Relaxed point defects in GaSe (C2/m)

Each is one defect in a periodic cell, named by the atoms that it adds and removes. Nearby atoms may have rearranged, and its site needn't be the most stable one. Unless it was free, the lattice is the bulk crystal's, which may come from another functional.

One interstitial Se atom (Ga24Se25, charge -2), loosely relaxed in r2SCAN+rVV10:
49
Lattice="-8.3008 5.6351 0.0001 -2.4977 3.7568 9.4941 8.3008 9.3919 -0.0001" pbc="T T T"
Se 2.599 9.505 0.257
Se 2.579 13.293 0.48
Se -5.833 7.62 0.644
Se 2.508 5.686 0.702
Ga 1.007 7.646 0.653
Ga 0.977 11.415 0.68
Ga -7.388 5.71 0.842
Ga 0.884 3.863 0.988
Se -0.667 7.828 2.295
Ga 3.772 9.525 2.353
Se -0.319 11.595 2.653
Ga 3.334 13.189 2.839
Ga -4.975 7.591 2.946
Ga -5.027 11.343 3.022
Se 5.125 11.494 2.979
Se -3.334 13.17 2.987
Se -3.41 5.704 3.081
Se -3.423 9.457 3.07
Se -0.057 15.159 3.115
Se -0.033 3.969 3.304
Ga 1.135 13.039 3.841
Se 2.209 9.819 4.011
Ga -7.092 7.612 4.085
Ga 0.601 8.107 4.292
Ga 1.271 5.803 4.418
Ga 4.555 11.327 5.431
Ga -4.032 13.324 5.353
Ga -3.684 5.643 5.502
Ga -3.725 9.404 5.48
Se -2.488 11.375 6.138
Se -2.449 15.028 6.204
Se 0.874 13.075 6.303
Se -2.346 3.779 6.382
Se -2.369 7.518 6.418
Se -7.378 7.448 6.516
Ga -5.836 5.538 6.582
Ga 2.405 11.139 6.564
Ga -5.759 9.295 6.764
Se 0.722 9.289 6.836
Se -7.327 11.107 6.836
Ga 2.366 7.521 6.874
Ga -3.207 11.334 8.468
Ga -3.271 15.096 8.528
Ga -3.321 7.523 8.744
Ga 4.953 13.137 8.662
Se -4.931 5.64 8.911
Se 3.378 11.276 8.911
Se -4.8 9.452 9.016
Se -4.784 13.193 8.997

One interstitial Se atom (Ga24Se25, charge -4), loosely relaxed in r2SCAN+rVV10:
49
Lattice="-8.3008 5.6351 0.0001 -2.4977 3.7568 9.4941 8.3008 9.3919 -0.0001" pbc="T T T"
Se 2.428 9.334 0.208
Se 2.418 13.169 0.453
Se -5.829 7.439 0.593
Ga 0.945 7.367 0.564
Se 2.576 5.541 0.725
Ga 0.887 11.247 0.721
Ga 0.902 3.715 0.803
Ga -7.476 5.61 1.044
Ga 3.345 9.36 2.554
Se 5.069 11.171 2.591
Se -0.264 7.291 2.702
Ga 3.476 13.059 2.674
Ga -4.852 7.489 2.885
Se -3.319 5.582 3.005
Se -3.384 9.455 3.032
Se 0.015 11.088 3.026
Ga -4.971 11.357 3.021
Se -0.037 3.634 3.124
Se -3.349 13.172 3.103
Se 0.096 14.871 3.334
Ga 1.267 8.982 3.774
Ga 1.112 5.688 3.968
Ga -6.957 7.435 4.038
Ga 1.571 12.671 4.143
Ga 5.028 11.653 5.08
Se 2.835 10.707 5.303
Ga -3.627 4.709 5.391
Ga -3.719 9.516 5.451
Ga -3.936 13.465 5.559
Ga 1.928 8.03 5.947
Se -2.516 11.518 6.234
Se -2.605 7.563 6.254
Se -2.354 15.275 6.345
Se 0.828 5.749 6.386
Se -7.198 7.503 6.443
Se 0.761 13.305 6.402
Ga -5.632 5.533 6.541
Ga -5.841 9.574 6.565
Se -1.961 4.244 7.114
Se 0.222 9.409 7.105
Ga 1.672 11.24 7.302
Ga -3.343 7.603 8.544
Ga -3.374 11.375 8.516
Ga -3.402 15.122 8.593
Se -5.028 5.768 8.898
Se -4.949 9.496 8.88
Se -4.861 13.23 8.904
Ga 4.863 13.296 8.91
Se 3.326 11.357 9.097

One interstitial Se atom (Ga24Se25, charge +1, atomic moments summing to 0.7 μB), relaxed in r2SCAN+rVV10:
49
Lattice="-8.3008 5.6351 0.0001 -2.4977 3.7568 9.4941 8.3008 9.3919 -0.0001" pbc="T T T"
Se 2.553 5.703 0.518
Se -5.736 7.409 0.516
Se 2.45 9.388 0.564
Se 2.454 13.116 0.563
Ga 1.099 3.72 0.668
Ga 0.871 7.513 0.805
Ga -7.429 5.621 0.854
Ga 0.861 11.26 0.858
Se -1.413 2.853 1.623
Ga -4.848 7.441 2.819
Ga -4.923 11.282 2.82
Ga 3.218 9.292 2.888
Ga 3.284 13.161 2.874
Se -3.32 5.545 3.013
Se -3.376 9.397 2.994
Se 0.301 3.715 3.134
Se -0.155 7.494 3.103
Se -0.147 11.269 3.145
Se -3.386 13.174 3.063
Se 4.725 11.197 3.154
Se -0.103 15.012 3.154
Ga 1.182 13.122 4.049
Ga 1.301 5.821 4.086
Ga -6.915 7.317 4.063
Ga 1.12 9.383 4.064
Ga -3.672 5.583 5.435
Ga -3.709 9.389 5.42
Ga -3.727 13.143 5.491
Ga 4.538 11.225 5.584
Se -2.363 7.491 6.252
Se -2.377 3.702 6.363
Se -7.403 7.494 6.441
Se -2.395 11.254 6.351
Se -2.404 14.998 6.422
Ga -5.861 5.597 6.502
Se 0.892 5.616 6.468
Se 0.854 9.365 6.495
Se 0.85 13.13 6.476
Ga -5.815 9.374 6.596
Ga 2.465 7.513 6.672
Ga 2.416 11.252 6.713
Ga -3.31 7.559 8.559
Ga -3.385 11.273 8.632
Ga 4.942 13.118 8.651
Ga -3.41 15.016 8.704
Se -4.923 5.644 8.793
Se -4.932 9.376 8.889
Se 3.318 11.283 9.002
Se -4.984 13.131 8.972

One interstitial Se atom (Ga24Se25, charge -1, atomic moments summing to 0.6 μB), loosely relaxed in r2SCAN+rVV10:
49
Lattice="-8.3008 5.6351 0.0001 -2.4977 3.7568 9.4941 8.3008 9.3919 -0.0001" pbc="T T T"
Se 2.53 9.458 0.291
Se 2.54 13.224 0.488
Se 2.498 5.659 0.621
Se -5.814 7.59 0.585
Ga 0.971 7.58 0.681
Ga -7.373 5.688 0.829
Ga 0.922 11.372 0.751
Ga 0.877 3.805 0.913
Ga 3.865 9.516 2.293
Se -0.443 7.443 2.678
Se -0.327 11.437 2.772
Ga 3.324 13.153 2.839
Ga 3.275 5.758 2.923
Ga -4.98 7.572 2.902
Se -3.426 5.687 3.048
Se 5.174 11.503 2.961
Se -3.3 13.149 3.008
Se -3.458 9.479 3.061
Se -0.069 15.089 3.093
Se -0.031 3.846 3.228
Ga 1.124 12.998 3.858
Se 2.407 9.941 4.021
Ga 1.162 5.842 4.144
Ga -7.081 7.533 4.057
Ga 0.736 8.452 4.523
Ga 4.611 11.352 5.442
Ga -3.965 13.342 5.386
Ga -3.701 5.659 5.471
Ga -3.762 9.453 5.479
Se -2.49 11.38 6.239
Se 0.866 13.104 6.321
Se -2.428 15.046 6.267
Se -2.322 3.829 6.373
Se -2.414 7.567 6.378
Se -7.409 7.464 6.483
Ga -5.844 5.57 6.577
Se -7.424 11.199 6.626
Ga 2.478 11.265 6.626
Ga -5.843 9.353 6.687
Ga 2.382 7.508 6.829
Se 0.768 9.369 6.871
Ga -3.308 11.319 8.543
Ga -3.309 15.09 8.582
Ga -3.364 7.541 8.699
Ga 4.977 13.18 8.651
Se -4.948 5.646 8.903
Se -4.899 9.45 8.973
Se 3.391 11.318 8.96
Se -4.854 13.19 9.026

One interstitial Se atom (Ga24Se25, charge -3, atomic moments summing to 0.6 μB), loosely relaxed in r2SCAN+rVV10:
49
Lattice="-8.3008 5.6351 0.0001 -2.4977 3.7568 9.4941 8.3008 9.3919 -0.0001" pbc="T T T"
Se 2.345 9.344 0.296
Se 2.366 13.162 0.45
Se 2.417 5.614 0.586
Se -5.89 7.446 0.554
Ga 0.788 7.47 0.717
Ga 0.834 3.704 0.771
Ga 0.834 11.258 0.784
Ga -7.52 5.596 1.06
Se 5.054 11.179 2.549
Ga 3.306 9.393 2.616
Ga 3.489 13.079 2.652
Ga -4.895 7.503 2.823
Se -3.335 5.631 2.924
Se -0.273 7.392 2.924
Ga -4.997 11.356 2.888
Se -3.41 9.47 2.953
Se -3.356 13.174 3.033
Se -0.076 3.67 3.108
Se 0.001 11.144 3.095
Se 0.081 14.868 3.358
Ga 1.137 5.674 3.948
Ga -6.987 7.453 4.006
Ga 1.289 9.117 4.045
Ga 1.6 12.712 4.146
Ga 5.2 11.807 5.065
Se 3.028 10.778 5.34
Ga -3.577 4.905 5.374
Ga -3.715 9.477 5.386
Ga -3.731 13.456 5.452
Se -2.607 7.501 6.212
Se -2.48 11.43 6.283
Se 0.889 5.704 6.376
Se -7.235 7.477 6.414
Ga 2.323 7.764 6.431
Se 0.739 13.248 6.425
Se -2.274 15.255 6.369
Ga -5.677 5.499 6.511
Ga -5.826 9.48 6.52
Se 0.389 9.259 6.802
Se -1.995 4.206 7.15
Ga 1.736 11.206 7.242
Ga -3.391 7.543 8.513
Ga -3.443 11.348 8.544
Ga -3.396 15.144 8.575
Se -4.99 9.452 8.84
Se -4.978 13.255 8.82
Se -5.091 5.745 8.863
Ga 4.809 13.292 8.945
Se 3.276 11.325 9.111

One interstitial Se atom (Ga24Se25, charge -5, atomic moments summing to 0.6 μB), loosely relaxed in r2SCAN+rVV10:
49
Lattice="-8.3008 5.6351 0.0001 -2.4977 3.7568 9.4941 8.3008 9.3919 -0.0001" pbc="T T T"
Se 2.338 9.37 0.195
Se -5.95 7.461 0.542
Se 2.279 13.195 0.454
Ga 0.884 7.411 0.59
Ga 0.839 3.763 0.749
Se 2.524 5.588 0.687
Ga 0.813 11.239 0.874
Ga -7.603 5.637 1.106
Se 5.038 11.219 2.404
Ga 3.381 9.44 2.508
Ga 3.515 13.122 2.597
Se -3.361 5.715 2.775
Se -0.249 7.4 2.768
Ga -4.928 7.545 2.804
Se -3.433 9.497 2.999
Ga -4.998 11.413 3
Se -0.102 3.692 3.056
Se 0.09 11.087 3.224
Se -3.357 13.204 3.167
Se 0.087 14.876 3.413
Ga 1.405 9.006 3.816
Ga 1.081 5.704 3.934
Ga -7.014 7.482 4.003
Ga 1.778 12.604 4.205
Ga 5.708 11.739 5.075
Ga -3.557 4.844 5.295
Se 3.27 10.81 5.309
Ga -3.776 9.465 5.413
Ga -3.871 13.458 5.668
Ga 2.007 7.971 5.936
Se -2.618 7.495 6.185
Se 0.788 5.752 6.347
Se -2.551 11.395 6.277
Ga -5.668 5.57 6.39
Se -7.317 7.528 6.399
Se 0.839 13.197 6.392
Ga -5.911 9.541 6.509
Se -2.278 15.018 6.686
Se 0.361 9.386 7.058
Se -2.08 4.184 7.245
Ga 1.885 11.156 7.188
Ga -3.402 7.542 8.484
Ga -3.449 11.325 8.552
Se -5.135 5.782 8.776
Se -5.011 9.435 8.812
Ga -3.485 14.996 8.781
Se -4.976 13.124 9.005
Ga 4.709 13.286 9.011
Se 3.249 11.294 9.182

Ga in place of one Se atom (Ga25Se23, charge +1), relaxed in r2SCAN+rVV10:
48
Lattice="-8.3008 5.6351 0.0001 -2.4977 3.7568 9.4941 8.3008 9.3919 -0.0001" pbc="T T T"
Se 2.491 13.074 0.422
Se 2.453 9.289 0.514
Se 2.473 5.59 0.609
Ga -7.306 5.654 0.728
Se -5.635 7.469 0.793
Ga 0.905 11.205 0.755
Ga 0.951 3.68 0.86
Ga 0.848 7.444 0.863
Ga 3.435 12.98 2.66
Ga 3.267 9.22 2.821
Ga -2.795 5.126 2.859
Ga -5.006 11.229 2.932
Se 4.883 11.061 2.953
Se -0.056 15.009 3.029
Se -0.177 3.812 3.133
Se -0.006 11.295 3.088
Se -3.4 13.068 3.07
Ga -4.9 7.501 3.231
Se -0.193 7.458 3.167
Se -3.384 9.418 3.201
Ga 1.32 13.202 3.942
Ga 1.172 9.362 4.047
Ga 1.182 5.644 4.124
Ga -7.194 7.524 4.096
Ga -3.893 6.006 5.229
Ga 4.577 11.263 5.377
Ga -3.729 13.173 5.503
Ga -3.705 9.471 5.639
Se -2.538 3.936 6.054
Se 0.959 13.173 6.349
Se -2.372 15.061 6.331
Se -2.396 7.568 6.449
Se -7.508 7.551 6.527
Se 0.883 9.403 6.474
Se -2.389 11.34 6.479
Se 0.855 5.642 6.554
Ga 2.497 11.261 6.585
Ga -5.85 5.715 6.656
Ga 2.456 7.516 6.684
Ga -5.875 9.388 6.74
Ga 5.012 13.215 8.499
Ga -3.373 15.045 8.61
Ga -3.357 7.47 8.725
Ga -3.428 11.316 8.74
Se -4.941 5.612 8.936
Se 3.421 11.342 8.875
Se -4.99 13.207 8.996
Se -4.947 9.377 9.08

Ga in place of one Se atom (Ga25Se23, charge +3), relaxed in r2SCAN+rVV10:
48
Lattice="-8.3008 5.6351 0.0001 -2.4977 3.7568 9.4941 8.3008 9.3919 -0.0001" pbc="T T T"
Ga -7.169 5.631 0.353
Se -5.748 7.571 0.53
Se 2.574 13.079 0.506
Se 2.474 5.652 0.566
Se 2.483 9.359 0.574
Ga 0.889 3.785 0.846
Ga 0.926 11.231 0.817
Ga 0.856 7.504 0.867
Ga -1.174 13.917 2.092
Ga -4.856 7.488 2.786
Ga 3.442 13.241 2.775
Ga 3.268 9.468 2.875
Ga -5.018 11.219 2.862
Se -3.295 5.663 3.034
Se -3.374 9.43 3.064
Se 4.902 11.277 3.066
Se -0.082 11.35 3.132
Se -0.038 3.71 3.172
Se -0.15 7.523 3.161
Se -3.489 13.189 3.151
Ga 1.196 5.692 4.093
Ga 1.184 9.322 4.114
Ga -6.785 7.825 4.224
Ga 1.491 12.883 4.204
Ga -3.711 5.683 5.468
Ga -3.731 9.404 5.498
Ga 4.57 11.257 5.499
Ga -3.749 13.15 5.611
Se -2.386 3.756 6.265
Se -2.398 7.532 6.389
Se -2.419 11.268 6.425
Se -2.395 15.036 6.396
Se 0.851 5.641 6.509
Se -7.447 7.492 6.499
Se 0.831 9.405 6.534
Se 0.854 13.174 6.506
Ga -5.819 5.647 6.666
Ga 2.417 7.522 6.74
Ga -5.857 9.424 6.692
Ga 2.425 11.245 6.685
Ga 4.919 13.211 8.493
Ga -3.377 7.548 8.677
Ga -3.42 11.273 8.712
Ga -3.359 14.996 8.679
Se -4.926 5.634 8.973
Se -5.003 9.39 8.977
Se 3.423 11.323 9.032
Se -4.982 13.184 9.026

Ga in place of one Se atom (Ga25Se23, charge -1), relaxed in r2SCAN+rVV10:
48
Lattice="-8.3008 5.6351 0.0001 -2.4977 3.7568 9.4941 8.3008 9.3919 -0.0001" pbc="T T T"
Se 2.432 13.076 0.423
Se -5.932 7.584 0.473
Se 2.422 9.329 0.544
Se 2.394 5.625 0.605
Ga -7.393 5.615 0.831
Ga 0.862 11.234 0.812
Ga 0.781 3.769 0.9
Ga 0.805 7.492 0.86
Ga 3.6 13.109 2.61
Ga -4.793 7.559 2.685
Ga 3.276 9.338 2.868
Ga -5.033 11.301 2.919
Se 4.94 11.095 3.031
Ga -3.442 5.66 3.09
Se -0.222 7.507 3.147
Se -3.382 9.547 3.101
Se -0.044 11.323 3.115
Se -3.43 13.141 3.069
Se 0.038 15 3.131
Se -0.144 3.729 3.197
Ga -6.901 7.519 3.933
Ga 1.498 13.143 3.907
Ga 1.137 5.635 4.042
Ga 1.157 9.389 4.017
Ga -3.372 5.637 5.463
Ga -3.711 9.39 5.525
Ga 4.639 11.252 5.464
Ga -3.744 13.145 5.498
Se 1.05 13.171 6.345
Se -7.284 7.426 6.376
Se -2.424 11.289 6.44
Se -2.396 14.975 6.412
Se -2.313 3.645 6.503
Ga -5.585 5.617 6.548
Se 0.852 5.614 6.47
Se 0.887 9.405 6.453
Ga 2.427 7.497 6.635
Se -2.354 7.603 6.569
Ga -5.853 9.375 6.639
Ga 2.518 11.254 6.603
Ga -3.462 11.268 8.702
Ga 4.909 13.108 8.725
Ga -3.426 15.004 8.684
Ga -3.476 7.544 8.766
Se 3.29 11.247 8.948
Se -4.98 5.604 8.957
Se -5.076 9.42 8.989
Se -5.04 13.154 8.958

Ga in place of one Se atom (Ga25Se23, charge -3), loosely relaxed in r2SCAN+rVV10:
48
Lattice="-8.3008 5.6351 0.0001 -2.4977 3.7568 9.4941 8.3008 9.3919 -0.0001" pbc="T T T"
Se 2.405 5.62 0.596
Se -5.944 7.519 0.565
Se 2.41 9.376 0.586
Se 2.396 13.117 0.551
Ga 0.797 3.733 0.887
Ga -7.459 5.614 0.894
Ga 0.83 7.502 0.867
Ga 0.834 11.283 0.854
Ga -2.683 5.612 2.675
Ga -4.688 4.088 2.815
Ga -4.644 7.147 2.815
Ga 3.336 9.461 2.899
Ga -4.987 11.241 2.909
Se -3.401 9.453 3.063
Se 4.934 11.238 3.066
Se -0.122 11.284 3.127
Se -3.451 13.165 3.074
Se -0.117 3.721 3.182
Se -0.095 7.552 3.177
Se -0.03 15.01 3.184
Ga 1.181 5.605 4.035
Ga -6.835 7.511 3.97
Ga 1.22 9.444 4.045
Ga 1.43 13.117 3.968
Ga -3.561 5.639 5.09
Ga -3.756 9.347 5.461
Ga 4.591 11.3 5.473
Ga -3.758 13.143 5.499
Se -7.377 7.435 6.442
Se -2.459 11.264 6.417
Se 0.931 13.148 6.443
Se -2.442 14.992 6.415
Se -2.423 3.716 6.477
Ga -5.638 5.613 6.508
Se 0.842 5.608 6.46
Se -2.443 7.542 6.479
Se 0.88 9.397 6.478
Ga 2.412 7.483 6.638
Ga -5.882 9.327 6.607
Ga 2.469 11.291 6.634
Ga -3.452 7.525 8.715
Ga -3.457 11.244 8.696
Ga 4.888 13.135 8.726
Ga -3.442 15.01 8.697
Se -5.071 9.399 8.932
Se -4.996 5.624 8.954
Se 3.271 11.248 8.978
Se -5.043 13.135 8.96

Ga in place of one Se atom (Ga25Se23, charge +2, atomic moments summing to 0.6 μB), relaxed in r2SCAN+rVV10:
48
Lattice="-8.3008 5.6351 0.0001 -2.4977 3.7568 9.4941 8.3008 9.3919 -0.0001" pbc="T T T"
Se 2.563 5.623 0.54
Se 2.502 9.382 0.53
Se 2.514 13.169 0.595
Se -5.664 7.432 0.72
Ga 1.043 3.708 0.757
Ga -7.385 5.658 0.781
Ga 0.946 7.484 0.806
Ga 0.919 11.268 0.798
Ga -2.342 5.282 2.533
Ga 3.299 9.342 2.831
Ga -4.919 11.258 2.855
Se 4.839 11.34 3.036
Ga 3.15 13.067 2.958
Se -3.368 13.157 3.044
Se -0.03 3.787 3.063
Se -0.099 7.445 3.112
Ga -5.015 7.491 3.124
Se -3.384 9.328 3.135
Se -0.109 11.257 3.116
Se -0.211 15.047 3.075
Ga 1.291 5.643 4.082
Ga -7.255 7.453 4.134
Ga 1.185 9.386 4.065
Ga 0.992 13.197 4.107
Ga -4.009 5.75 5.27
Ga 4.547 11.275 5.474
Ga -3.715 13.169 5.474
Ga -3.688 9.412 5.567
Se -2.527 3.879 6.183
Se -2.438 7.439 6.286
Se -2.385 15.059 6.343
Se -2.373 11.292 6.386
Se 0.89 5.628 6.502
Se 0.855 9.352 6.48
Se 0.821 13.12 6.515
Se -7.498 7.549 6.554
Ga 2.436 11.236 6.643
Ga -5.962 5.641 6.75
Ga 2.485 7.51 6.673
Ga -5.843 9.387 6.696
Ga -3.284 7.424 8.619
Ga 4.953 13.178 8.565
Ga -3.36 15.065 8.63
Ga -3.329 11.319 8.676
Se 3.372 11.31 8.932
Se -4.942 5.636 8.972
Se -4.842 9.358 9.021
Se -4.924 13.173 8.979

Ga in place of one Se atom (Ga25Se23, charge -2, atomic moments summing to 0.6 μB), loosely relaxed in r2SCAN+rVV10:
48
Lattice="-8.3008 5.6351 0.0001 -2.4977 3.7568 9.4941 8.3008 9.3919 -0.0001" pbc="T T T"
Se -5.927 7.547 0.521
Se 2.412 13.099 0.477
Se 2.396 5.62 0.603
Se 2.408 9.35 0.564
Ga 0.845 11.261 0.835
Ga 0.795 3.742 0.893
Ga -7.425 5.621 0.856
Ga 0.812 7.493 0.869
Ga -4.69 3.895 2.699
Ga -4.705 7.343 2.761
Ga -2.994 5.624 2.861
Ga 3.297 9.39 2.884
Ga -5.022 11.268 2.921
Se 4.931 11.151 3.045
Se -3.392 9.509 3.094
Se -0.077 11.311 3.129
Se -3.446 13.147 3.078
Se -0.147 3.726 3.184
Se -0.175 7.523 3.164
Se -0.004 15.01 3.152
Ga -6.874 7.521 3.946
Ga 1.461 13.146 3.928
Ga 1.143 5.614 4.045
Ga 1.177 9.406 4.036
Ga -3.47 5.649 5.263
Ga -3.725 9.384 5.504
Ga 4.616 11.272 5.462
Ga -3.751 13.145 5.505
Se -7.33 7.435 6.405
Se -2.433 11.286 6.44
Se 1.001 13.162 6.382
Se -2.415 14.985 6.414
Se -2.371 3.682 6.478
Ga -5.612 5.625 6.52
Se 0.842 5.608 6.475
Se -2.397 7.574 6.52
Se 0.88 9.403 6.473
Ga 2.415 7.489 6.643
Ga -5.862 9.355 6.634
Ga 2.498 11.267 6.621
Ga -3.459 7.531 8.74
Ga -3.466 11.258 8.705
Ga 4.901 13.121 8.713
Ga -3.437 15.009 8.689
Se -4.988 5.612 8.943
Se -5.07 9.406 8.976
Se 3.281 11.251 8.967
Se -5.047 13.148 8.967

Se in place of one Ga atom (Ga23Se25, charge +1), relaxed in r2SCAN+rVV10:
48
Lattice="-8.3008 5.6351 0.0001 -2.4977 3.7568 9.4941 8.3008 9.3919 -0.0001" pbc="T T T"
Se -5.714 7.649 0.383
Se 2.444 13.07 0.446
Se 2.497 5.678 0.531
Se 2.498 9.406 0.574
Ga 0.883 3.845 0.806
Ga 0.876 7.535 0.839
Se -7.247 5.68 0.917
Ga 0.804 11.167 0.877
Ga -5.027 7.512 2.832
Ga 3.325 9.398 2.897
Ga -4.977 11.278 2.854
Ga 3.229 13.192 2.883
Se -3.428 5.636 2.998
Se -3.423 9.377 3.008
Se 4.847 11.334 3.049
Se -3.404 13.15 3.028
Se -0.113 3.766 3.081
Se -0.107 7.523 3.128
Se -0.147 11.253 3.16
Se -0.447 15.026 3.422
Ga 1.212 5.626 4.008
Ga -7.188 7.439 3.986
Ga 1.077 13.207 4.045
Ga 1.21 9.39 4.059
Ga -3.666 5.638 5.447
Ga -3.695 9.398 5.44
Ga 4.626 11.255 5.486
Ga -3.707 13.126 5.455
Se -2.354 7.516 6.33
Se -2.29 3.745 6.366
Se 0.898 5.606 6.429
Se -7.345 7.492 6.45
Se -2.372 11.258 6.36
Se -2.375 14.989 6.381
Se 0.93 9.391 6.495
Se 0.941 13.125 6.508
Ga -5.775 5.604 6.629
Ga 2.476 7.482 6.613
Ga -5.8 9.386 6.608
Ga 2.521 11.261 6.665
Ga 4.938 13.143 8.547
Ga -3.337 7.564 8.61
Ga -3.375 11.268 8.646
Ga -3.379 14.954 8.648
Se -4.961 9.387 8.93
Se -4.998 13.126 8.929
Se -4.849 5.631 8.972
Se 3.447 11.282 9.007

Se in place of one Ga atom (Ga23Se25, charge -1), relaxed in r2SCAN+rVV10:
48
Lattice="-8.3008 5.6351 0.0001 -2.4977 3.7568 9.4941 8.3008 9.3919 -0.0001" pbc="T T T"
Se -5.559 7.666 0.311
Se 2.741 12.933 0.399
Se 2.468 5.661 0.526
Se 2.517 9.297 0.572
Ga 0.967 3.663 0.752
Ga 1.057 11.299 0.785
Ga 0.891 7.505 0.861
Se -7.776 6.196 1.157
Ga -5.051 7.455 2.703
Ga 3.243 13.192 2.697
Ga -4.985 11.256 2.824
Ga 3.357 9.393 2.878
Se -0.085 3.754 3.046
Se -3.414 5.627 3.034
Se -3.449 9.355 3.036
Se -3.398 13.116 3.045
Se -0.101 7.522 3.15
Se -0.074 11.255 3.051
Se 4.869 11.314 3.115
Se -0.492 14.981 3.478
Ga -7.184 7.428 3.949
Ga 1.217 5.608 3.995
Ga 1.236 9.407 4.026
Ga 1.151 13.199 3.958
Ga -3.716 5.608 5.46
Ga -3.724 9.374 5.454
Ga 4.627 11.271 5.526
Ga -3.708 13.127 5.467
Se -2.397 7.496 6.34
Se 0.908 5.62 6.425
Se -7.381 7.509 6.409
Se -2.394 11.241 6.373
Se 0.928 13.107 6.445
Se -2.374 14.985 6.373
Se -2.356 3.764 6.481
Se 0.925 9.395 6.473
Ga -5.834 5.613 6.617
Ga 2.484 7.502 6.635
Ga -5.818 9.376 6.635
Ga 2.526 11.263 6.694
Ga -3.361 7.489 8.65
Ga -3.371 11.27 8.682
Ga 4.863 13.212 8.737
Ga -3.287 14.996 8.702
Se -5.021 5.665 8.926
Se -4.941 9.382 8.944
Se -4.954 13.168 8.94
Se 3.408 11.25 9.025

Se in place of one Ga atom (Ga23Se25, charge -3), loosely relaxed in r2SCAN+rVV10:
48
Lattice="-8.3008 5.6351 0.0001 -2.4977 3.7568 9.4941 8.3008 9.3919 -0.0001" pbc="T T T"
Se 2.339 5.587 0.234
Se 2.495 9.384 0.509
Se -5.824 7.555 0.604
Se 2.457 13.167 0.556
Ga 0.945 7.439 0.719
Ga 0.868 3.813 0.827
Ga 0.893 11.246 0.801
Ga -7.395 5.691 0.851
Ga 3.506 9.306 2.792
Ga -4.804 7.657 2.875
Ga 3.325 13.172 2.882
Se -0.047 7.52 3.018
Se 4.892 11.355 3.042
Se -2.946 13.508 3.008
Se -0.178 3.721 3.143
Se -3.417 5.605 3.088
Se -2.922 9.031 3.097
Se -0.033 11.249 3.106
Se 0.031 15.123 3.165
Se -5.212 11.179 3.602
Ga 1.358 9.331 3.933
Ga -6.941 7.621 4.029
Ga 1.227 13.147 4.023
Ga 0.899 5.631 4.198
Ga -3.974 12.864 5.085
Ga -3.915 9.584 5.21
Ga -3.719 5.682 5.515
Ga 4.602 11.238 5.473
Se 0.873 9.391 6.345
Se -2.491 11.29 6.326
Se -2.434 3.758 6.4
Se 0.849 13.122 6.443
Se -2.476 15.004 6.374
Se -7.416 7.503 6.456
Se -2.486 7.523 6.46
Ga -5.863 5.607 6.627
Se 0.811 5.632 6.64
Ga 2.471 7.52 6.617
Ga 2.461 11.258 6.59
Ga -5.82 9.393 6.689
Ga -3.397 11.341 8.632
Ga -3.371 15.039 8.615
Ga -3.424 7.479 8.706
Ga 4.894 13.153 8.693
Se 3.315 11.271 8.928
Se -5.012 13.202 8.933
Se -5.044 5.609 8.959
Se -4.971 9.426 9.002

Se in place of one Ga atom (Ga23Se25, charge -5), loosely relaxed in r2SCAN+rVV10:
48
Lattice="-8.3008 5.6351 0.0001 -2.4977 3.7568 9.4941 8.3008 9.3919 -0.0001" pbc="T T T"
Se 2.414 5.545 0.297
Se 2.426 9.423 0.372
Ga 0.925 7.559 0.641
Se 2.457 13.143 0.602
Se -5.906 7.454 0.715
Ga -7.489 5.579 0.918
Ga 0.902 11.21 0.86
Ga 0.801 3.72 0.953
Ga -4.499 11.445 2.274
Se -2.922 13.184 2.326
Se -0.277 7.591 2.682
Ga 3.382 13.058 2.915
Ga -5.02 7.533 3.006
Se -0.142 3.731 3.146
Se -3.432 5.63 3.115
Se -3.402 9.355 3.077
Se 0.019 11.171 3.144
Se 4.96 11.203 3.056
Se -0.072 14.973 3.232
Ga 3.736 8.946 3.49
Ga 1.308 9.053 3.731
Ga 1.249 13.056 4.019
Se 2.387 6.112 4.11
Ga -7.165 7.599 4.09
Ga -4.425 10.101 5.185
Ga -3.721 5.698 5.549
Ga 4.662 11.173 5.477
Ga -4.035 13.498 5.602
Se 0.772 9.314 6.228
Se -2.658 11.456 6.205
Se -2.457 3.763 6.42
Se -2.564 7.609 6.377
Ga 2.438 11.058 6.399
Se 0.899 13.033 6.417
Se -7.452 7.436 6.542
Ga -5.868 5.559 6.636
Se -2.307 15.127 6.643
Ga -6.053 9.469 6.834
Ga 2.288 7.389 6.901
Se 0.652 5.604 6.954
Ga -3.35 7.496 8.65
Ga -3.379 11.302 8.561
Se 3.197 11.24 8.716
Ga 4.841 13.079 8.689
Ga -3.436 15.074 8.814
Se -4.99 5.613 8.965
Se -4.932 9.381 9.032
Se -4.925 13.156 9.22

Se in place of one Ga atom (Ga23Se25, charge -2, atomic moments summing to 0.6 μB), relaxed in r2SCAN+rVV10:
48
Lattice="-8.3008 5.6351 0.0001 -2.4977 3.7568 9.4941 8.3008 9.3919 -0.0001" pbc="T T T"
Se -5.286 7.783 0.355
Se 2.421 5.604 0.538
Se 2.702 12.976 0.453
Se 2.497 9.317 0.586
Ga 0.941 3.367 0.74
Ga 1.034 11.33 0.813
Se -7.893 6.239 0.862
Ga 0.918 7.474 0.863
Ga -5.005 7.467 2.707
Ga 3.258 13.17 2.74
Ga -4.977 11.243 2.801
Ga 3.357 9.383 2.879
Se -0.079 3.714 3.042
Se -3.391 5.61 3.023
Se -0.087 7.503 3.149
Se -3.408 9.38 3.086
Se -0.065 11.257 3.086
Se 4.887 11.282 3.102
Se -3.389 13.118 3.063
Se -0.418 14.978 3.641
Ga -7.15 7.4 3.925
Ga 1.228 5.575 3.982
Ga 1.235 9.393 4.031
Ga 1.168 13.209 3.996
Ga -3.762 5.626 5.42
Ga -3.715 9.406 5.483
Ga 4.604 11.244 5.506
Ga -3.683 13.141 5.493
Se -2.417 7.491 6.327
Se -2.432 3.772 6.412
Se 0.915 5.627 6.426
Se -7.397 7.569 6.388
Se -2.367 11.259 6.404
Se -2.37 15.008 6.416
Se 0.912 9.374 6.475
Se 0.942 13.085 6.478
Ga -5.889 5.658 6.571
Ga 2.496 7.502 6.651
Ga -5.81 9.389 6.661
Ga 2.513 11.236 6.698
Ga -3.356 7.468 8.644
Ga 4.741 13.267 8.633
Ga -3.357 11.287 8.709
Ga -3.294 15.028 8.716
Se -5.119 5.724 8.865
Se -4.916 9.389 8.96
Se 3.373 11.254 9.009
Se -4.93 13.191 8.956
